Relaxed structures from a DFT study of these cases:
- Fe on Ga's site with added H near the interface of amorphous Al2O3 on amorphous InGaZnO4
- Fe on Ga's site near the interface of amorphous Al2O3 on amorphous InGaZnO4

They can include metastable forms and reference structures, such as a clean host or a free molecule. Learned potentials proposed many of the starting structures, and made any amorphous part.

A periodic cell (Al52FeGa19HIn20O158Zn20, charge -1, net moment 1 μB), relaxed in r2SCAN:
271
Lattice="11 0 0 0 11 0 0 0 25.6374" pbc="T T T"
O 7.585 9.488 0.185
O 0.286 9.917 0.21
Ga 8.297 3.761 0.301
In 2.567 3.946 0.489
O 5.704 7.186 0.626
Zn 6.975 0.257 0.694
Zn 3.557 0.539 0.675
In 9.418 9.093 1.035
Ga 5.689 5.299 1.06
O 8.971 5.338 1.067
In 3.577 7.521 1.065
O 1.392 7.724 1.108
O 5.84 3.222 1.152
In 10.956 6.145 1.168
O 3.836 5.393 1.279
O 3.073 2.197 1.629
O 9.079 2.666 1.584
Zn 10.983 2.885 1.633
O 3.34 9.809 1.574
O 0.395 0.961 1.72
Zn 1.462 9.646 1.834
O 0.94 4.46 2.149
O 5.811 0.286 2.324
O 8.778 10.618 2.418
O 9.636 7.548 2.505
Ga 5.791 2.117 2.558
O 6.391 5.546 2.833
Zn 8.441 5.821 2.936
Ga 10.355 0.298 3.077
O 4.292 7.698 3.066
Ga 2.831 2.021 3.431
Zn 8.854 2.876 3.496
O 0.387 9.726 3.477
In 4.254 9.877 3.485
O 1.035 6.71 3.643
O 7.16 2.091 3.794
O 4.585 2.683 3.867
Zn 4.982 4.698 3.957
Ga 1.315 4.872 3.953
Ga 10.721 7.973 3.952
O 2.874 0.351 4.143
In 7.367 10.922 4.111
O 9.384 4.555 4.215
Zn 2.857 7.111 4.235
O 1.61 3.009 4.337
In 6.028 7.319 4.277
O 6.017 9.386 4.44
O 10.097 1.469 4.469
O 3.192 5.189 4.525
O 7.939 6.886 4.953
Zn 1.571 10.171 5.05
O 2.931 8.816 5.103
O 8.767 10.062 5.441
Ga 5.703 2.437 5.49
O 6.178 4.239 5.495
Zn 0.116 2.964 5.644
O 10.658 8.127 5.747
O 6.562 0.894 5.909
O 0.844 4.939 5.878
In 8.313 4.986 5.934
O 5.055 6.828 6.105
In 2.782 4.078 6.364
In 9.768 0.538 6.473
In 8.657 8.232 6.548
O 4.127 2.354 6.554
Zn 0.297 6.567 6.755
O 0.834 10.755 6.756
In 3.849 8.284 6.914
O 9.717 2.641 7.013
Zn 2.732 0.96 7.055
O 1.484 2.55 7.155
Zn 5.665 5.381 7.323
O 4.093 10.406 7.268
O 9.403 6.316 7.37
In 6.336 10.843 7.642
O 7.447 4.421 7.747
O 1.728 7.715 7.667
O 7.045 8.833 7.769
O 4.002 4.54 7.993
Ga 0.848 9.348 7.984
O 8.421 0.429 8.124
In 8.079 2.561 8.506
Ga 4.388 2.767 8.535
O 6.055 1.95 8.614
O 10.147 9.089 8.687
In 0.19 3.031 8.751
Zn 8.507 5.528 9.003
O 4.181 8.322 9.012
O 3.307 1.241 9.077
O 6.069 6.111 9.215
Ga 3.858 10.242 9.168
O 1.983 9.815 9.449
O 10.928 1.125 9.578
Zn 2.329 7.591 9.631
In 6.31 8.176 9.615
O 9.416 3.811 9.683
O 5.64 10.475 9.726
O 1.561 3.95 10.012
In 9.338 10.898 9.98
Zn 1.676 0.637 10.114
Ga 10.033 7.933 10.181
O 8.433 7.025 10.252
O 4.54 3.496 10.406
Ga 4.934 5.334 10.383
O 0.553 6.963 10.446
Zn 6.051 1.314 10.501
O 8.019 1.471 10.568
O 3.338 6.29 10.637
Ga 2.837 3.172 11.168
H 3.02 5.802 11.441
O 9.772 9.378 11.36
In 0.763 5.221 11.569
O 2.191 1.543 11.709
O 6.228 8.642 11.708
In 9.103 2.768 11.753
Zn 7.699 6.338 11.994
O 3.623 9.328 11.974
O 5.594 6.068 12.062
O 5.217 1.27 12.21
Fe 4.65 7.749 12.229
O 10.896 3.515 12.346
O 2.752 4.522 12.427
O 8.168 4.545 12.421
Zn 5.212 10.374 12.354
O 10.089 0.997 12.794
Ga 0.92 1.262 13.006
Ga 9.797 8.975 13.164
O 8.335 7.739 13.332
Ga 2.343 9.036 13.291
Zn 4.317 5.085 13.413
O 0.563 8.263 13.429
O 3.339 7.251 13.452
O 0.322 5.593 13.631
Ga 5.876 2.095 13.664
O 7.737 2.189 13.732
Ga 6.633 8.364 13.744
O 1.583 10.726 13.814
O 5.823 3.903 13.972
Al 0.02 3.936 14.142
Al 7.73 4.061 14.055
O 6.312 10.155 14.067
O 0.987 2.46 14.361
Al 0.602 6.954 14.632
O 9.526 9.933 14.692
In 9.283 1.063 14.791
O 9.393 3.698 14.893
O 7.488 5.555 15.07
O 3.107 9.182 15.091
O 5.311 1.445 15.348
Al 3.652 7.471 15.308
O 5.746 7.564 15.302
O 4.132 5.669 15.385
Al 1.943 10.43 15.553
Al 6.186 10.919 15.646
O 1.974 6.715 15.657
O 10.241 7.235 15.695
O 3.073 3.373 15.835
Al 5.838 5.674 15.841
Al 1.417 2.484 16.097
O 0.664 4.241 16.05
Al 2.459 5.022 16.08
Al 8.666 6.489 16.063
O 7.807 0.34 16.223
Al 9.861 8.968 16.172
O 2.257 0.952 16.303
Al 4.602 2.74 16.409
O 8.201 8.223 16.407
O 0.531 9.654 16.361
O 10.545 1.848 16.527
Al 9.792 3.536 16.703
O 5.757 4.07 16.77
O 5.544 9.742 16.789
Al 6.523 8.197 16.935
O 8.942 5.133 17.213
O 8.073 2.807 17.293
O 3.937 7.652 17.295
O 6.653 6.345 17.404
Al 7.277 4.335 17.637
Al 7.885 1.144 17.791
O 2.507 5.205 17.849
O 2.776 10.165 17.762
O 4.307 1.914 17.926
Al 4.218 9.29 17.853
Al 2.654 1.029 18.144
O 1.56 2.566 18.055
Al 1.045 9.584 18.061
Al 2.735 6.863 18.346
O 10.337 3.503 18.511
O 10.176 9.086 18.474
Al 10.887 1.766 18.609
Al 1.154 4.288 18.647
O 1.374 7.94 18.556
O 6.481 0.512 18.656
O 6.731 8.481 18.718
O 0.867 0.191 18.821
O 9.317 0.796 18.757
O 0.124 5.74 18.889
Al 9.462 5.042 19.212
Al 7.208 6.775 19.16
O 8.948 6.835 19.335
Al 10.7 7.432 19.253
O 7.479 4.732 19.353
Al 5.118 1.499 19.477
O 4.564 9.329 19.645
Al 9.486 10.276 19.63
Al 6.384 9.953 19.798
O 3.34 0.89 19.901
O 3.463 6.726 19.951
O 1.882 4.233 20.343
O 0.448 1.908 20.431
O 5.993 2.79 20.448
O 5.951 6.377 20.358
O 8.004 10.145 20.5
Al 0.977 0.195 20.703
Al 4.852 7.753 20.75
Al 6.159 4.611 20.789
O 2.068 9.752 20.835
O 5.573 0.34 20.883
O 9.778 4.702 20.939
Al 3.758 10.459 20.948
O 0.112 7.478 20.983
Al 2.952 5.462 21.063
O 10.455 10.345 21.059
Al 1.294 2.986 21.472
O 6.212 8.763 21.465
O 4.38 4.556 21.627
Al 6.603 1.648 21.816
Al 0.059 5.782 21.804
Al 1.666 8.172 21.763
O 3.615 8.248 22
O 1.826 6.279 22.149
Al 7.598 9.607 22.136
O 8.268 2.333 22.238
O 7.193 4.847 22.297
Al 8.876 4.189 22.385
O 1.002 0.466 22.517
O 2.693 2.448 22.489
O 0.444 3.975 22.63
O 3.869 10.925 22.756
Al 4.143 3.358 22.911
Al 10.612 10.237 22.858
O 6.992 0.095 22.999
O 9.07 9.074 22.98
O 5.612 2.389 23.116
O 9.787 5.942 23.076
Al 2.47 0.849 23.299
O 0.773 8.857 23.258
O 5.027 6.434 23.563
Al 4.151 7.905 23.626
Al 6.581 5.758 23.699
Al 5.354 10.827 23.741
Al 9.283 7.46 23.758
Al 8.71 1.724 23.864
O 10.002 0.531 24.165
O 9.315 3.543 24.185
O 7.58 7.167 24.174
O 5.364 9.119 24.236
Al 0.101 3.941 24.325
O 4.058 3.471 24.673
O 2.831 8.045 24.746
O 2.152 0.54 24.958
Al 5.712 2.636 25.014
Al 1.048 8.394 25
O 6.695 4.607 25.079
O 5.199 0.809 25.219
O 7.505 1.952 25.164
O 0.994 5.159 25.197
O 10.274 7.665 25.212
Al 6.566 8.227 25.19
O 0.581 2.577 25.327
Al 0.446 0.746 25.494

A periodic cell (Al52FeGa19HIn20O158Zn20, charge -3, net moment 1 μB), relaxed in r2SCAN:
271
Lattice="11 0 0 0 11 0 0 0 25.6374" pbc="T T T"
O 7.602 9.495 0.161
O 0.306 9.922 0.181
Ga 8.289 3.769 0.301
In 2.568 3.951 0.485
O 5.7 7.174 0.59
Zn 3.586 0.544 0.7
Zn 7.062 0.27 0.767
O 8.962 5.353 1.036
In 9.431 9.097 1.038
O 5.855 3.227 1.143
Ga 5.692 5.293 1.063
In 3.576 7.527 1.076
O 1.393 7.729 1.091
In 10.954 6.151 1.165
O 3.838 5.397 1.258
O 3.069 2.209 1.621
O 9.082 2.678 1.573
Zn 10.987 2.887 1.644
O 3.34 9.801 1.561
O 0.384 0.961 1.711
Zn 1.461 9.649 1.836
O 0.947 4.472 2.126
O 5.788 0.306 2.304
O 8.746 10.661 2.373
O 9.632 7.544 2.501
Ga 5.788 2.131 2.565
O 6.399 5.542 2.824
Zn 8.438 5.832 2.93
Ga 10.333 0.306 3.073
O 4.291 7.697 3.068
Ga 2.818 2.039 3.428
Zn 8.85 2.888 3.494
O 0.364 9.733 3.461
In 4.25 9.884 3.486
O 1.052 6.738 3.621
O 7.163 2.097 3.789
O 4.571 2.706 3.855
Ga 1.318 4.898 3.933
Zn 4.987 4.72 3.976
Ga 10.715 7.973 3.956
O 2.849 0.357 4.108
In 7.359 10.937 4.135
O 9.388 4.571 4.199
O 1.584 3.03 4.312
Zn 2.868 7.135 4.274
In 6.042 7.325 4.293
O 6.028 9.383 4.396
O 10.087 1.488 4.455
O 3.187 5.205 4.518
O 7.952 6.905 4.98
Zn 1.559 10.176 5.041
O 2.952 8.85 5.121
O 8.789 10.088 5.433
Ga 5.644 2.445 5.502
O 6.165 4.232 5.513
Zn 0.076 3.014 5.617
O 10.683 8.154 5.747
O 0.826 4.976 5.849
O 6.412 0.85 5.857
In 8.327 4.997 5.941
O 5.032 6.837 6.107
In 2.742 4.125 6.367
In 9.763 0.58 6.487
O 4.041 2.381 6.527
In 8.677 8.275 6.588
Zn 0.306 6.592 6.765
O 0.84 10.779 6.759
In 3.888 8.33 6.946
O 9.668 2.709 6.982
Zn 2.654 0.978 7.062
O 1.423 2.588 7.135
Zn 5.659 5.41 7.333
O 4.058 10.455 7.323
O 9.42 6.326 7.36
O 1.769 7.718 7.659
O 6.964 8.883 7.718
In 6.274 10.911 7.679
O 7.433 4.483 7.765
O 3.978 4.571 7.995
Ga 0.837 9.332 7.952
O 8.344 0.513 8.063
O 5.986 1.992 8.532
In 8.04 2.617 8.503
Ga 4.31 2.783 8.491
O 10.13 8.996 8.578
In 0.153 3.021 8.747
Zn 8.542 5.571 8.996
O 3.185 1.316 9.085
O 4.189 8.376 9.059
O 6.061 6.163 9.223
Ga 3.79 10.292 9.217
O 1.929 9.835 9.448
O 10.728 1.142 9.624
Zn 2.352 7.585 9.623
In 6.37 8.232 9.614
O 9.436 3.876 9.677
O 5.513 10.614 9.861
O 1.569 3.913 10.002
In 9.07 10.858 10.017
Zn 1.492 0.631 10.085
Ga 10.074 7.958 10.156
O 8.466 7.041 10.271
O 4.564 3.473 10.397
Ga 4.956 5.332 10.376
O 0.584 6.942 10.42
Zn 5.922 1.539 10.509
O 7.883 1.663 10.538
O 3.355 6.271 10.642
Ga 2.836 3.107 11.141
H 3.035 5.753 11.426
O 9.995 9.37 11.373
In 0.794 5.209 11.544
O 2.136 1.492 11.679
In 9.136 2.798 11.687
O 6.229 8.633 11.711
Zn 7.718 6.327 11.985
O 3.636 9.306 12.008
O 5.608 6.044 12.068
Fe 4.657 7.731 12.237
Zn 5.269 10.403 12.163
O 5.145 1.313 12.261
O 10.915 3.517 12.337
O 2.774 4.468 12.405
O 8.187 4.538 12.442
O 10.07 1.039 12.82
Ga 0.911 1.237 13.016
Ga 9.838 8.929 13.133
O 8.339 7.734 13.328
Ga 2.36 9.025 13.31
Zn 4.314 5.083 13.399
O 3.36 7.216 13.48
O 0.607 8.236 13.487
O 0.391 5.561 13.643
Ga 5.852 2.101 13.701
Ga 6.631 8.379 13.714
O 7.707 2.183 13.793
O 1.576 10.711 13.843
O 5.823 3.92 14.022
O 6.314 10.162 14.045
Al 0.039 3.912 14.121
Al 7.749 4.037 14.063
O 1.018 2.453 14.364
O 9.54 9.915 14.65
Al 0.637 6.916 14.654
In 9.263 1.047 14.782
O 9.424 3.683 14.896
O 7.516 5.523 15.089
O 3.102 9.156 15.122
Al 3.67 7.447 15.32
O 5.762 7.538 15.303
O 5.316 1.431 15.389
O 4.138 5.644 15.411
Al 1.934 10.402 15.574
Al 6.193 10.898 15.63
O 1.991 6.694 15.705
O 10.25 7.201 15.688
Al 5.853 5.629 15.817
O 3.084 3.346 15.861
Al 1.427 2.462 16.105
O 0.681 4.218 16.09
Al 2.479 4.998 16.102
Al 8.675 6.468 16.08
Al 9.867 8.943 16.098
O 7.818 0.303 16.229
O 2.255 0.925 16.324
Al 4.61 2.719 16.441
O 8.224 8.211 16.416
O 0.511 9.636 16.389
O 10.562 1.828 16.54
Al 9.823 3.521 16.701
O 5.763 4.049 16.801
O 5.553 9.724 16.784
Al 6.532 8.175 16.922
O 8.965 5.11 17.225
O 8.088 2.783 17.286
O 3.964 7.631 17.311
O 6.686 6.323 17.396
Al 7.297 4.314 17.636
Al 7.895 1.12 17.788
O 2.773 10.135 17.779
O 2.533 5.179 17.873
Al 4.227 9.274 17.85
O 4.302 1.889 17.953
O 1.571 2.546 18.072
Al 1.035 9.558 18.091
Al 2.65 1 18.163
Al 2.753 6.844 18.349
O 10.345 3.483 18.521
Al 10.895 1.75 18.609
Al 1.163 4.269 18.647
O 1.387 7.909 18.56
O 10.211 9.07 18.561
O 6.489 0.493 18.658
O 6.747 8.464 18.709
O 0.877 0.182 18.831
O 9.324 0.781 18.764
O 0.133 5.72 18.895
Al 9.474 5.019 19.218
Al 7.221 6.76 19.15
O 8.957 6.81 19.343
Al 10.711 7.411 19.27
O 7.495 4.703 19.354
Al 5.121 1.468 19.491
O 4.577 9.308 19.642
Al 9.498 10.273 19.659
Al 6.395 9.931 19.797
O 3.339 0.853 19.923
O 3.475 6.716 19.961
O 1.888 4.224 20.348
O 5.959 6.354 20.337
O 0.457 1.901 20.441
O 6.001 2.765 20.445
O 8.009 10.137 20.508
Al 0.993 0.191 20.715
Al 6.169 4.589 20.779
Al 4.869 7.732 20.753
O 2.057 9.727 20.825
O 5.582 0.312 20.885
O 9.792 4.68 20.945
O 0.12 7.453 20.998
Al 3.759 10.411 20.968
Al 2.964 5.447 21.064
O 10.458 10.368 21.087
Al 1.308 2.977 21.478
O 6.235 8.734 21.455
O 4.392 4.533 21.608
Al 6.611 1.624 21.819
Al 0.075 5.761 21.818
Al 1.67 8.162 21.768
O 3.633 8.282 21.988
Al 7.604 9.594 22.144
O 8.272 2.321 22.23
O 1.851 6.277 22.152
O 7.197 4.842 22.283
Al 8.873 4.181 22.385
O 1.034 0.458 22.524
O 2.711 2.442 22.483
O 0.475 3.982 22.634
O 3.884 10.917 22.764
Al 4.16 3.35 22.908
Al 10.625 10.24 22.876
O 6.995 0.082 22.994
O 9.081 9.066 22.978
O 5.623 2.38 23.108
O 9.788 5.935 23.07
Al 2.496 0.851 23.312
O 0.785 8.854 23.251
O 5.03 6.435 23.485
Al 4.162 7.908 23.619
Al 6.578 5.758 23.685
Al 9.287 7.453 23.758
Al 5.367 10.826 23.762
Al 8.724 1.73 23.863
O 10.013 0.535 24.151
O 9.322 3.542 24.161
O 7.579 7.167 24.156
O 5.379 9.111 24.225
Al 0.103 3.944 24.326
O 4.068 3.474 24.662
O 2.841 8.036 24.73
O 2.174 0.561 24.968
Al 5.721 2.629 25.015
Al 1.059 8.392 24.996
O 6.69 4.6 25.051
O 5.203 0.819 25.215
O 7.518 1.951 25.157
O 0.996 5.169 25.181
O 10.285 7.666 25.197
Al 6.582 8.231 25.192
O 0.576 2.578 25.319
Al 0.465 0.751 25.5

A periodic cell (Al52FeGa19HIn20O158Zn20, charge -2, net moment 2 μB), relaxed in r2SCAN:
271
Lattice="11 0 0 0 11 0 0 0 25.6374" pbc="T T T"
O 7.592 9.493 0.166
O 0.293 9.92 0.192
Ga 8.292 3.77 0.301
In 2.563 3.946 0.489
O 5.699 7.183 0.604
Zn 7.021 0.267 0.728
Zn 3.569 0.54 0.684
In 9.422 9.095 1.03
O 5.84 3.224 1.142
Ga 5.686 5.297 1.058
O 8.968 5.348 1.052
In 3.574 7.526 1.065
O 1.391 7.729 1.097
In 10.957 6.148 1.175
O 3.833 5.397 1.262
O 3.073 2.2 1.626
O 9.076 2.673 1.576
Zn 10.979 2.885 1.638
O 3.337 9.805 1.565
O 0.388 0.961 1.711
Zn 1.458 9.649 1.833
O 0.946 4.459 2.136
O 5.801 0.294 2.312
O 8.758 10.643 2.38
O 9.632 7.552 2.496
Ga 5.78 2.124 2.556
O 6.389 5.544 2.821
Zn 8.436 5.829 2.932
Ga 10.339 0.301 3.068
O 4.287 7.697 3.062
Ga 2.824 2.026 3.431
Zn 8.85 2.882 3.496
O 0.371 9.729 3.466
In 4.244 9.877 3.486
O 1.028 6.713 3.623
O 7.154 2.098 3.784
O 4.576 2.691 3.864
Ga 1.306 4.876 3.949
Zn 4.982 4.707 3.962
Ga 10.713 7.973 3.953
O 2.861 0.351 4.132
In 7.357 10.93 4.112
O 9.394 4.565 4.198
Zn 2.85 7.115 4.238
O 1.593 3.011 4.324
In 6.028 7.323 4.282
O 6.011 9.39 4.432
O 10.086 1.478 4.453
O 3.186 5.194 4.519
O 7.944 6.886 4.944
Zn 1.557 10.172 5.048
O 2.925 8.822 5.102
O 8.772 10.063 5.416
Ga 5.694 2.445 5.49
O 6.177 4.244 5.493
Zn 0.112 2.973 5.642
O 10.666 8.134 5.748
O 6.544 0.895 5.902
O 0.839 4.951 5.871
In 8.326 4.985 5.931
O 5.05 6.832 6.108
In 2.777 4.102 6.374
In 9.766 0.544 6.461
In 8.653 8.239 6.54
O 4.114 2.367 6.551
Zn 0.296 6.573 6.765
O 0.84 10.767 6.763
In 3.846 8.291 6.919
O 9.707 2.659 7.005
Zn 2.718 0.966 7.051
O 1.478 2.567 7.154
Zn 5.671 5.389 7.321
O 4.091 10.415 7.279
O 9.404 6.325 7.373
In 6.323 10.855 7.648
O 7.443 4.432 7.746
O 1.731 7.717 7.676
O 7.039 8.848 7.768
O 4.005 4.551 8.005
Ga 0.848 9.352 7.985
O 8.412 0.441 8.112
In 8.073 2.57 8.498
Ga 4.378 2.771 8.529
O 6.044 1.954 8.606
In 0.182 3.046 8.746
O 10.146 9.094 8.694
Zn 8.505 5.539 8.999
O 4.18 8.33 9.024
O 3.29 1.257 9.078
O 6.076 6.119 9.223
Ga 3.847 10.252 9.178
O 1.976 9.825 9.46
O 10.899 1.161 9.626
Zn 2.332 7.594 9.636
In 6.314 8.185 9.612
O 9.409 3.823 9.689
O 5.62 10.493 9.761
O 1.565 3.95 10.017
In 9.319 10.892 9.966
Zn 1.655 0.65 10.106
Ga 10.038 7.937 10.184
O 8.438 7.027 10.264
O 4.548 3.49 10.413
Ga 4.937 5.33 10.377
Zn 6.037 1.35 10.502
O 0.563 6.972 10.464
O 8.006 1.477 10.571
O 3.346 6.291 10.647
Ga 2.84 3.165 11.167
H 3.026 5.797 11.446
O 9.78 9.38 11.369
In 0.77 5.221 11.569
O 2.194 1.536 11.714
In 9.117 2.772 11.727
O 6.232 8.633 11.716
Zn 7.701 6.325 11.991
O 3.63 9.321 11.988
O 5.595 6.057 12.07
O 5.21 1.274 12.222
Fe 4.651 7.741 12.235
O 10.901 3.516 12.35
Zn 5.238 10.373 12.305
O 2.755 4.513 12.433
O 8.171 4.533 12.431
O 10.089 1.008 12.81
Ga 0.922 1.262 13.008
Ga 9.797 8.962 13.162
O 8.336 7.725 13.345
Ga 2.347 9.035 13.296
Zn 4.323 5.076 13.408
O 0.568 8.261 13.445
O 3.337 7.247 13.463
O 0.336 5.586 13.643
Ga 5.873 2.088 13.675
Ga 6.631 8.36 13.736
O 7.73 2.182 13.76
O 1.583 10.724 13.822
O 5.823 3.898 13.992
Al 0.024 3.929 14.139
Al 7.735 4.047 14.062
O 6.315 10.15 14.065
O 0.995 2.459 14.368
Al 0.612 6.948 14.639
O 9.526 9.925 14.69
In 9.281 1.056 14.791
O 9.402 3.695 14.9
O 7.492 5.539 15.081
O 3.104 9.177 15.104
Al 3.654 7.464 15.31
O 5.749 7.553 15.306
O 5.311 1.436 15.361
O 4.132 5.661 15.391
Al 1.939 10.424 15.556
Al 6.19 10.91 15.643
O 1.977 6.71 15.674
O 10.247 7.227 15.7
O 3.076 3.365 15.846
Al 5.839 5.66 15.838
Al 1.42 2.478 16.103
O 0.669 4.234 16.069
Al 2.464 5.015 16.086
Al 8.672 6.48 16.061
O 7.811 0.329 16.229
Al 9.862 8.96 16.161
O 2.256 0.944 16.311
Al 4.604 2.731 16.417
O 8.206 8.213 16.413
O 0.527 9.65 16.37
O 10.55 1.842 16.537
Al 9.801 3.532 16.705
O 5.756 4.062 16.782
O 5.548 9.734 16.789
Al 6.524 8.187 16.933
O 8.947 5.128 17.218
O 8.076 2.801 17.293
O 3.943 7.646 17.301
O 6.655 6.335 17.407
Al 7.281 4.331 17.637
Al 7.887 1.139 17.791
O 2.776 10.158 17.772
O 4.305 1.905 17.934
O 2.515 5.198 17.856
Al 4.22 9.285 17.852
O 1.563 2.56 18.062
Al 1.045 9.578 18.069
Al 2.652 1.02 18.151
Al 2.738 6.858 18.347
O 10.338 3.498 18.515
O 10.183 9.082 18.493
Al 10.888 1.762 18.609
Al 1.155 4.284 18.644
O 1.376 7.932 18.556
O 6.483 0.506 18.656
O 6.736 8.475 18.716
O 0.868 0.189 18.824
O 9.317 0.793 18.76
O 0.125 5.735 18.886
Al 9.464 5.036 19.213
Al 7.21 6.769 19.158
O 8.95 6.829 19.34
Al 10.702 7.426 19.255
O 7.484 4.724 19.354
Al 5.118 1.489 19.481
O 4.567 9.322 19.644
Al 9.489 10.276 19.637
Al 6.386 9.945 19.797
O 3.339 0.879 19.909
O 3.466 6.723 19.953
O 1.88 4.233 20.342
O 0.449 1.907 20.434
O 5.996 2.782 20.445
O 5.951 6.368 20.351
O 8.005 10.143 20.501
Al 0.982 0.194 20.706
Al 6.161 4.603 20.785
Al 4.857 7.747 20.751
O 2.064 9.744 20.828
O 5.575 0.33 20.882
O 9.783 4.695 20.939
O 0.115 7.47 20.984
Al 3.758 10.444 20.954
Al 2.955 5.458 21.062
O 10.456 10.351 21.065
Al 1.296 2.986 21.473
O 6.22 8.754 21.458
O 4.381 4.546 21.616
Al 6.605 1.639 21.817
Al 0.064 5.777 21.807
Al 1.667 8.17 21.763
O 3.62 8.263 21.993
O 1.834 6.28 22.148
Al 7.599 9.603 22.137
O 8.269 2.33 22.233
O 7.193 4.846 22.29
Al 8.874 4.189 22.384
O 1.013 0.463 22.517
O 2.697 2.447 22.483
O 0.455 3.981 22.63
O 3.873 10.924 22.757
Al 4.146 3.355 22.909
Al 10.615 10.239 22.862
O 6.99 0.091 22.993
O 9.074 9.072 22.976
O 5.614 2.388 23.11
O 9.784 5.942 23.069
Al 2.479 0.851 23.302
O 0.776 8.856 23.251
O 5.026 6.433 23.523
Al 4.153 7.906 23.62
Al 6.577 5.76 23.692
Al 5.357 10.827 23.749
Al 9.282 7.459 23.756
Al 8.716 1.731 23.863
O 10.005 0.534 24.155
O 9.316 3.546 24.173
O 7.577 7.169 24.161
O 5.367 9.116 24.227
Al 0.101 3.946 24.326
O 4.057 3.471 24.666
O 2.832 8.041 24.734
O 2.16 0.551 24.959
Al 5.712 2.631 25.013
Al 1.05 8.393 24.996
O 6.692 4.608 25.066
O 5.2 0.813 25.216
O 7.508 1.953 25.157
O 0.992 5.167 25.19
O 10.277 7.666 25.202
Al 6.571 8.231 25.187
O 0.578 2.579 25.321
Al 0.453 0.749 25.494
